Relaxed structures: amorphous Ge38Te34.1Se27.9

A learned potential made each cell by melting and quenching, and set its density. DFT then relaxed only the atoms.

A cell of the glass (Ge30Se22Te27), relaxed in r2SCAN-D3:
79
Lattice="13.5804 0 0 0 13.5804 0 0 0 13.5804" pbc="T T T"
Ge 10.574 7.069 0.187
Ge 1.348 0.928 0.281
Ge 6.352 4.022 0.365
Te 8.827 1.103 0.599
Te 0.767 3.39 0.68
Te 4.288 5.796 0.787
Te 0.91 10.514 0.84
Se 10.627 4.879 1.18
Ge 11.179 0.554 1.571
Se 0.678 6.793 1.566
Te 5.237 2.101 1.83
Ge 8.308 4.826 1.813
Te 4.809 10.129 1.839
Te 10.664 8.834 2.053
Ge 13.261 8.779 2.37
Te 7.222 11.177 2.435
Ge 5.113 7.649 2.555
Te 1.822 13.503 2.583
Se 11.046 12.074 2.786
Ge 1.237 2.502 3.214
Te 7.557 7.046 3.302
Se 12.054 1.794 3.542
Se 8.407 3.362 3.794
Te 4.277 3.827 3.785
Ge 10.999 4.475 4.602
Ge 6.655 4.765 4.603
Te 0.252 5.105 4.708
Te 3.639 7.225 4.656
Ge 11.854 13.244 4.739
Te 13.457 9.438 4.89
Ge 6.731 11.428 5.028
Se 10.21 6.959 5.391
Te 4.188 11.559 5.629
Ge 12.699 7.148 5.9
Te 0.476 12.639 5.901
Se 7.827 13.346 5.886
Ge 4.815 9.09 6.132
Se 7.191 9.312 6.066
Te 1.636 1.731 6.543
Ge 10.076 12.76 6.451
Te 6.665 5.108 7.132
Te 10.767 3.692 7.301
Ge 9.251 5.785 7.316
Te 10.418 10.325 7.323
Te 3.019 4.222 7.535
Ge 0.069 4.435 7.527
Se 13.127 6.91 8.148
Se 4.259 8.144 8.232
Se 10.708 0.263 8.482
Se 4.483 0.645 8.632
Ge 0.287 0.729 8.74
Te 9.249 7.602 9.214
Se 6.677 11.153 9.158
Ge 10.766 11.668 9.551
Ge 4.684 9.984 9.67
Ge 2.498 13.449 9.674
Se 2.562 11.034 9.754
Se 7.756 1.2 9.896
Ge 2.469 3.924 10.078
Ge 5.985 13.219 10.137
Te 0.078 3.028 10.325
Se 6.009 5.393 10.61
Te 13.064 11.15 10.58
Te 2.149 6.402 10.875
Se 9.293 4.005 11.128
Ge 8.317 6.116 11.069
Ge 9.752 0.77 11.541
Ge 6.966 3.049 11.552
Se 3.864 2.905 11.728
Te 9.23 11.714 11.703
Ge 4.489 6.839 11.901
Se 5.136 9.097 11.904
Ge 3.005 0.658 11.969
Se 12.04 7.632 12.047
Te 5.261 13.081 12.662
Se 8.303 7.463 13.024
Ge 0.782 8.045 12.979
Ge 12.021 11.167 13.114
Se 12.591 0.165 13.191

A cell of the glass (Ge30Se22Te27), relaxed in r2SCAN-D3:
79
Lattice="13.5804 0 0 0 13.5804 0 0 0 13.5804" pbc="T T T"
Ge 9.375 1.565 0.234
Te 8.234 8.292 0.153
Ge 2.56 9.543 0.241
Se 5.782 1.513 0.466
Ge 1.205 5.46 0.489
Te 3.363 4.029 0.736
Te 12.201 4.777 0.822
Se 7.756 11.537 0.937
Ge 4.047 13.472 0.873
Se 12.029 8.478 0.951
Se 8.615 3.377 1.71
Ge 13.27 12.929 1.744
Ge 9.164 13.215 1.965
Se 1.311 10.917 2.142
Ge 6.885 2.039 2.563
Se 1.772 7.15 2.599
Ge 0.073 8.954 2.625
Te 5.621 9.467 2.81
Te 11.029 11.851 3.19
Se 1.68 2.676 3.29
Te 5.509 6.696 3.317
Te 3.989 12.948 3.419
Se 7.741 0.209 3.818
Se 11.6 2.198 3.905
Te 5.586 3.493 4.264
Ge 3.59 1.774 4.386
Se 12.489 9.159 4.745
Se 12.806 5.234 4.815
Ge 1.248 6.46 4.897
Ge 13.564 2.97 4.971
Ge 11.46 0.052 5.126
Se 0.28 13.202 5.108
Te 5.574 10.163 5.502
Te 8.834 7.836 5.648
Ge 8.374 10.509 5.583
Ge 6.136 7.344 5.916
Se 2.918 5.286 6.083
Ge 0.652 8.456 6.232
Ge 9.248 0.455 6.659
Se 3.319 1.282 6.692
Te 2.191 10.42 6.984
Ge 0.08 11.962 7.113
Te 11.3 10.787 7.188
Ge 1.144 2.105 7.259
Se 6.846 1.748 7.579
Te 10.633 2.599 7.55
Se 7.458 5.416 7.992
Ge 7.812 10.797 8.051
Ge 9.443 6.944 8.215
Te 13.236 7.066 8.212
Ge 2.02 5.923 8.268
Se 5.733 11.84 8.486
Ge 8.344 3.322 8.583
Te 0.222 0.258 8.937
Te 9.679 12.495 9.043
Te 3.946 7.346 9.203
Ge 6.859 0.182 9.55
Te 1.794 3.603 9.511
Ge 4.562 3.455 9.601
Te 7.696 8.631 9.619
Te 11.881 4.661 10.194
Ge 11.022 2.166 10.529
Te 4.612 1.055 10.771
Se 11.191 9.462 10.911
Te 8.373 2.745 11.128
Ge 2.502 12.614 11.45
Ge 8.928 9.729 11.7
Se 1.118 10.096 11.832
Ge 3.539 7.368 11.888
Se 1.166 6.601 12.035
Te 4.727 4.907 12.07
Te 8.193 12.251 12.065
Ge 11.344 6.354 12.162
Te 8.664 5.942 12.285
Ge 12.518 10.117 12.782
Te 4.511 11.32 12.998
Se 11.993 12.355 13.247
Se 1.967 0.475 13.441
Te 12.039 2.167 13.4

A cell of the glass (Ge30Se22Te27), relaxed in r2SCAN-D3:
79
Lattice="13.5804 0 0 0 13.5804 0 0 0 13.5804" pbc="T T T"
Ge 12.004 8.614 0.002
Ge 3.802 6.462 0.321
Te 9.518 9.123 0.715
Te 1.162 0.141 0.802
Se 13.285 10.464 0.833
Te 5.919 8.071 0.938
Se 12.18 6.458 1.052
Se 1.704 7.388 1.243
Te 3.122 2.659 1.516
Se 6.939 11.613 1.968
Ge 11.246 11.987 1.981
Ge 10.033 6.943 2.074
Ge 1.732 9.585 2.134
Se 8.697 4.975 2.178
Ge 4.434 10.347 2.345
Te 4.631 4.935 2.559
Te 12.377 3.682 3.009
Te 9.342 0.856 3.218
Se 13.129 13.14 3.339
Ge 5.892 13.413 3.592
Te 3.244 12.54 3.937
Ge 11.77 1.371 4.017
Te 10.336 10.421 3.97
Ge 10.17 4.688 4.093
Ge 0.324 6.516 4.107
Ge 2.7 5.426 4.391
Se 10.607 7.061 4.369
Se 4.729 8.985 4.432
Te 0.618 9.283 4.692
Te 2.293 2.853 4.867
Se 7.002 5.28 5.187
Ge 3.001 10.295 5.358
Te 6.96 11.768 5.483
Ge 8.939 13.444 5.62
Se 5.777 1.926 5.949
Te 11.014 11.955 6.133
Ge 8.868 4.207 6.269
Ge 0.328 3.493 6.424
Se 13.478 5.804 6.518
Te 11.95 1.755 6.589
Se 3.43 6.249 6.617
Ge 7.966 1.815 6.869
Ge 5.725 6.023 7.02
Ge 5.405 13.41 7.279
Se 6.443 8.205 7.616
Te 10.064 6.141 7.724
Se 3.144 10.673 7.682
Ge 1.244 12.317 7.789
Se 2.715 0.736 7.999
Ge 1.247 2.531 8.509
Te 9.433 9.982 8.701
Se 6.159 4.542 8.822
Ge 8.284 7.687 8.992
Te 7.214 0.774 9.126
Ge 11.619 4.203 9.058
Te 2.164 4.948 9.604
Te 10.192 13.227 10.049
Se 13.471 2.157 10.42
Te 9.534 3.385 10.491
Ge 4.702 5.357 10.469
Te 1.013 11.801 10.613
Te 4.115 7.885 10.786
Ge 12.602 13.54 10.91
Se 3.806 1.432 10.986
Ge 12.337 5.669 11.066
Te 12.429 8.331 11.061
Ge 9.861 10.699 11.192
Se 8.017 7.092 11.305
Te 7.017 11.175 11.306
Ge 6.318 8.62 11.989
Te 1.062 4.952 12.147
Ge 2.509 13.391 12.125
Se 5.828 4.355 12.348
Te 10.629 4.696 12.752
Ge 4.717 2.331 12.992
Se 3.819 11.747 13.33
Te 12.296 0.875 13.351
Se 6.741 1.122 13.488
Ge 6.108 12.414 13.491

A cell of the glass (Ge30Se22Te27), relaxed in r2SCAN-D3:
79
Lattice="13.5804 0 0 0 13.5804 0 0 0 13.5804" pbc="T T T"
Se 0.757 0.527 0.034
Ge 7.896 3.473 0.208
Se 2.545 7.81 0.314
Te 9.626 10.245 0.307
Te 5.817 9.398 0.472
Ge 12.568 2.165 0.561
Ge 9.392 5.36 0.682
Se 10.397 0.447 0.82
Se 12.545 8.192 1.279
Se 7.82 6.883 1.672
Te 2.865 11.261 1.661
Ge 5.086 1.58 2.068
Ge 1.152 7.718 2.19
Ge 1.119 13.38 2.333
Te 7.561 2.341 2.513
Se 12.596 11.78 2.49
Te 3.318 3.41 2.602
Te 10.839 4.742 2.764
Te 7.217 11.895 2.805
Ge 11.416 0.234 2.958
Se 12.864 2.057 3.176
Se 4.746 6.935 3.549
Ge 9.171 6.547 3.598
Te 1.055 5.637 3.663
Te 1.862 9.718 3.755
Te 4.971 13.205 3.879
Te 10.114 9.071 3.982
Ge 5.224 4.477 4.315
Se 9.755 13.5 4.621
Ge 7.621 10.012 4.656
Ge 6.305 7.884 5.149
Ge 2.84 7 5.271
Te 7.998 5.997 5.872
Te 2.686 1.621 6.024
Te 1.28 12.831 5.957
Te 6.729 1.529 6.184
Se 12.166 2.551 6.449
Se 3.676 4.837 6.437
Te 11.116 8.823 6.501
Ge 10.58 0.798 6.655
Te 7.863 11.148 6.915
Se 5.064 8.406 7.094
Ge 4.645 0.896 7.627
Te 1.559 9.361 7.781
Ge 8.645 1.619 7.947
Se 11.503 12.53 7.907
Ge 5.265 6.089 7.963
Ge 8.847 8.885 8.063
Ge 2.171 11.836 8.246
Se 4.542 12.202 8.272
Ge 13.471 0.514 8.431
Ge 11.613 3.493 8.62
Se 9.255 3.805 8.73
Te 12.785 5.789 8.796
Se 8.155 13.432 9.458
Te 4.664 2.763 9.552
Se 10.301 9.991 9.887
Se 1.014 12.62 10.133
Ge 1.993 8.622 10.228
Ge 10.44 12.502 10.211
Te 1.723 2.39 10.299
Te 3.499 6.449 10.308
Ge 1.19 4.966 10.374
Te 12.347 1.981 10.647
Se 6.826 10.742 10.778
Se 13.325 8.409 11.004
Se 3.158 10.351 11.409
Ge 5.293 8.953 11.522
Ge 8.65 9.056 11.546
Ge 5.883 2.155 11.849
Te 8.447 1.714 11.929
Te 10.51 6.101 12.033
Se 5.839 4.306 12.888
Te 0.771 4.821 12.946
Ge 12.847 6.915 12.873
Te 4.563 0.441 13.297
Ge 1.397 9.957 13.298
Ge 7.164 11.579 13.317
Ge 11.76 12.012 13.571

A cell of the glass (Ge30Se22Te27), relaxed in r2SCAN-D3:
79
Lattice="13.5804 0 0 0 13.5804 0 0 0 13.5804" pbc="T T T"
Ge 8.285 13.202 0.072
Ge 5.873 0.453 0.286
Ge 1.785 4.315 0.419
Ge 9.97 6.255 0.464
Se 1.306 6.63 0.988
Se 9.761 1.159 1.078
Te 6.003 2.969 1.08
Te 13.394 2.743 1.15
Te 7.021 7.593 1.341
Ge 1.835 10.674 1.58
Ge 8.89 9.357 1.708
Se 7.876 11.519 1.814
Ge 3.636 3.731 2.035
Te 2.173 13.25 2.093
Te 4.876 12.81 2.436
Te 3.94 9.459 2.509
Te 11.803 5.831 2.683
Ge 2.679 7.187 2.841
Te 13.229 10.003 2.795
Se 4.545 5.726 3.005
Se 9.966 8.795 3.785
Se 9.822 12.515 4.237
Te 3.05 2.404 4.362
Se 7.812 5.604 4.396
Ge 5.881 3.018 4.452
Ge 10.206 5.142 4.506
Se 10.4 2.767 4.735
Se 13.322 0.071 5.017
Ge 0.333 11.309 4.983
Se 6.54 10.296 5.106
Ge 8.925 10.482 5.089
Se 6.98 0.894 5.201
Te 1.384 6.983 5.181
Ge 2.056 4.474 5.835
Te 2.634 10.851 6.032
Ge 11.357 12.756 6.004
Ge 8.759 2 6.271
Se 0.054 3.395 6.514
Se 12.264 10.632 6.627
Ge 8.228 5.89 6.71
Se 10.547 6.265 6.663
Ge 4.006 7.527 6.653
Ge 5.456 3.244 6.978
Ge 6.937 9.789 7.399
Se 9.28 10.12 7.445
Se 7.813 3.705 7.861
Te 3.653 5.024 7.893
Te 10.126 0.504 7.993
Te 6.644 7.309 8.222
Ge 1.213 10.065 8.247
Se 4.653 1.376 8.266
Te 0.379 6.712 8.689
Ge 13.406 4.15 8.782
Te 5.436 10.984 9.129
Te 3.505 8.708 9.152
Se 11.11 3.736 9.366
Ge 7.74 12.959 9.542
Te 1.462 12.381 9.589
Ge 10.769 6.176 9.932
Te 1.175 2.579 10.44
Ge 5.279 1.926 10.494
Se 7.636 1.559 10.701
Se 12.666 9.461 10.812
Te 4.89 4.4 11.199
Te 8.485 5.824 11.318
Ge 0.777 7.596 11.284
Ge 2.212 4.787 11.522
Ge 8.804 8.758 11.483
Te 9.141 11.879 11.516
Ge 0.37 11.254 11.655
Te 4.243 13.524 11.896
Ge 11.874 3.123 12.015
Te 12.237 5.896 12.293
Te 6.372 8.962 12.647
Se 2.192 10.212 12.87
Te 12.616 12.914 13.131
Ge 1.132 0.969 13.18
Te 9.286 3.413 13.176
Se 10.401 9.059 13.499

A cell of the glass (Ge30Se22Te27), relaxed in r2SCAN-D3:
79
Lattice="13.5804 0 0 0 13.5804 0 0 0 13.5804" pbc="T T T"
Se 11.77 11.536 0.002
Ge 9.751 10.185 0.221
Te 7.769 11.745 0.669
Se 4.012 5.705 0.987
Ge 9.687 3.086 1.243
Te 0.918 3.294 1.242
Se 11.224 1.101 1.365
Se 6.716 8.301 1.454
Se 3.542 13.295 1.896
Se 10.425 8.732 1.993
Se 3.485 9.697 2.313
Ge 2.325 4.975 2.523
Ge 5.692 6.425 2.48
Se 7.012 4.467 2.591
Te 11.065 5.042 2.675
Se 0.976 6.864 3.119
Ge 8.351 8.84 3.115
Ge 1.313 1.663 3.368
Ge 2.719 11.649 3.38
Ge 10.489 0.578 3.516
Se 8.226 1.218 3.811
Te 0.155 11.735 3.786
Ge 8.854 5.216 3.941
Ge 2.803 8.12 3.935
Se 10.571 11.802 4.027
Te 8.131 11.112 4.463
Se 4.769 6.952 4.598
Te 2.775 3.598 4.674
Te 12.12 2.269 4.815
Se 8.341 7.334 4.915
Se 4.035 11.968 5.3
Ge 12.899 8.713 5.36
Ge 5.614 3.817 5.795
Ge 8.348 1.571 6.18
Te 8.741 4.161 6.397
Te 2.008 8.539 6.397
Ge 0.122 12.285 6.425
Te 11.671 6.723 6.673
Ge 2.337 11.137 6.754
Ge 12.146 0.715 6.865
Te 5.876 1.247 6.928
Te 12.282 10.343 7.379
Se 2.654 1.462 7.539
Te 9.735 13.475 7.64
Te 0.22 4.461 7.982
Te 4.657 5.052 8.021
Te 9.043 9.61 8.285
Ge 2.621 3.584 8.678
Ge 10.852 7.754 8.919
Ge 1.203 0.102 8.972
Te 12.662 2.188 9.023
Te 6.598 8.494 8.96
Te 3.471 11.664 9.017
Ge 7.491 5.507 9.336
Se 8.226 2.836 9.588
Ge 6.069 1.557 9.716
Te 1.563 7.721 9.826
Te 7.282 12.685 9.878
Se 10.054 5.896 10.136
Se 11.735 12.37 10.062
Ge 12.648 8.309 10.671
Ge 3.045 9.671 10.659
Ge 2.138 1.058 11.103
Te 2.641 3.565 11.279
Ge 12.63 10.698 11.431
Te 5.449 9.058 11.47
Se 9.419 9.155 11.746
Ge 8.151 3.44 11.906
Te 6.665 5.535 11.926
Se 4.11 13.401 11.889
Ge 11.064 0.126 12.204
Ge 8.474 13.237 12.182
Se 10.451 3.595 12.51
Ge 9.842 6.707 12.616
Te 1.63 10.234 12.831
Se 0.642 0.453 12.916
Te 12.585 7.009 12.851
Te 7.007 1.579 13.231
Ge 2.504 12.671 13.412
